Relaxed crystal structures

Bi2Ge3Te6 (R3m), relaxed in r2SCAN+rVV10:
{"group": "R3m", "cell": {"a": 4.242, "c": 64.66}, "sites": [["Bi", "3a", 0, 0, 0], ["Bi", "3a", 0, 0, 0.2679], ["Ge", "3a", 0, 0, 0.4504], ["Ge", "3a", 0, 0, 0.5398], ["Ge", "3a", 0, 0, 0.7281], ["Te", "3a", 0, 0, 0.0831], ["Te", "3a", 0, 0, 0.185], ["Te", "3a", 0, 0, 0.3615], ["Te", "3a", 0, 0, 0.6343], ["Te", "3a", 0, 0, 0.8051], ["Te", "3a", 0, 0, 0.9067]]}

Cs2BiHgBr6 (Fm-3m), relaxed in r2SCAN+rVV10:
{"group": "Fm-3m", "cell": {"a": 11.47}, "sites": [["Cs", "8c", 0.25, 0.25, 0.25], ["Bi", "4a", 0, 0, 0], ["Hg", "4b", 0.5, 0.5, 0.5], ["Br", "24e", 0.2478, 0, 0]]}

LiBa4Bi3O11 (Amm2), relaxed in r2SCAN+rVV10:
{"group": "Amm2", "cell": {"a": 8.527, "b": 8.67, "c": 8.601}, "sites": [["Li", "2a", 0, 0, 0.0067], ["Ba", "8f", 0.2533, 0.24, 0.2027], ["Bi", "2a", 0, 0, 0.4604], ["Bi", "2b", 0.5, 0, 0.4653], ["Bi", "2b", 0.5, 0, 0.9563], ["O", "2a", 0, 0, 0.2272], ["O", "2b", 0.5, 0, 0.2032], ["O", "2b", 0.5, 0, 0.7161], ["O", "4c", 0.2415, 0, 0.4957], ["O", "4c", 0.2521, 0, 0.9563], ["O", "4d", 0, 0.2329, 0.5111], ["O", "4e", 0.5, 0.2437, 0.9661]]}

KBa2Bi2O7 (I4mm), relaxed in r2SCAN+rVV10:
{"group": "I4mm", "cell": {"a": 4.28, "c": 21.886}, "sites": [["K", "2a", 0, 0, 0], ["Ba", "2a", 0, 0, 0.1822], ["Ba", "2a", 0, 0, 0.3765], ["Bi", "2a", 0, 0, 0.5834], ["Bi", "2a", 0, 0, 0.7841], ["O", "2a", 0, 0, 0.4895], ["O", "2a", 0, 0, 0.6868], ["O", "2a", 0, 0, 0.8793], ["O", "4b", 0, 0.5, 0.0954], ["O", "4b", 0, 0.5, 0.2828]]}

Ba2BiInO6 (Fm-3m), relaxed in r2SCAN+rVV10:
{"group": "Fm-3m", "cell": {"a": 8.431}, "sites": [["Ba", "8c", 0.25, 0.25, 0.25], ["Bi", "4a", 0, 0, 0], ["In", "4b", 0.5, 0.5, 0.5], ["O", "24e", 0.2471, 0, 0]]}

K2BaBi3O9 (P-3m1), relaxed in r2SCAN+rVV10:
{"group": "P-3m1", "cell": {"a": 5.973, "c": 7.322}, "sites": [["K", "2d", "1/3", "2/3", 0.334], ["Ba", "1a", 0, 0, 0], ["Bi", "1b", 0, 0, 0.5], ["Bi", "2d", "1/3", "2/3", 0.83], ["O", "3e", 0.5, 0, 0], ["O", "6i", 0.1625, 0.8375, 0.6744]]}

KBa3Bi4O12 (Pmm2), relaxed in r2SCAN+rVV10:
{"group": "Pmm2", "cell": {"a": 6.072, "b": 8.588, "c": 6.106}, "sites": [["K", "1a", 0, 0, -0.0025], ["Ba", "1b", 0, 0.5, 0.0052], ["Ba", "1c", 0.5, 0, 0.5069], ["Ba", "1d", 0.5, 0.5, 0.5069], ["Bi", "2g", 0, 0.2481, 0.5027], ["Bi", "2h", 0.5, 0.2479, 0.0044], ["O", "1a", 0, 0, 0.4571], ["O", "1b", 0, 0.5, 0.5528], ["O", "1c", 0.5, 0, 0.055], ["O", "1d", 0.5, 0.5, 0.9604], ["O", "4i", 0.2515, 0.2809, 0.2572], ["O", "4i", 0.2559, 0.2322, 0.7449]]}

Cs2TlCaBr6 (Fm-3m), relaxed in r2SCAN+rVV10:
{"group": "Fm-3m", "cell": {"a": 11.451}, "sites": [["Cs", "8c", 0.25, 0.25, 0.25], ["Ca", "4a", 0, 0, 0], ["Tl", "4b", 0.5, 0.5, 0.5], ["Br", "24e", 0.2468, 0, 0]]}

Cs2TlMgBr6 (Fm-3m), relaxed in r2SCAN+rVV10:
{"group": "Fm-3m", "cell": {"a": 11.106}, "sites": [["Cs", "8c", 0.25, 0.25, 0.25], ["Mg", "4a", 0, 0, 0], ["Tl", "4b", 0.5, 0.5, 0.5], ["Br", "24e", 0.2389, 0, 0]]}
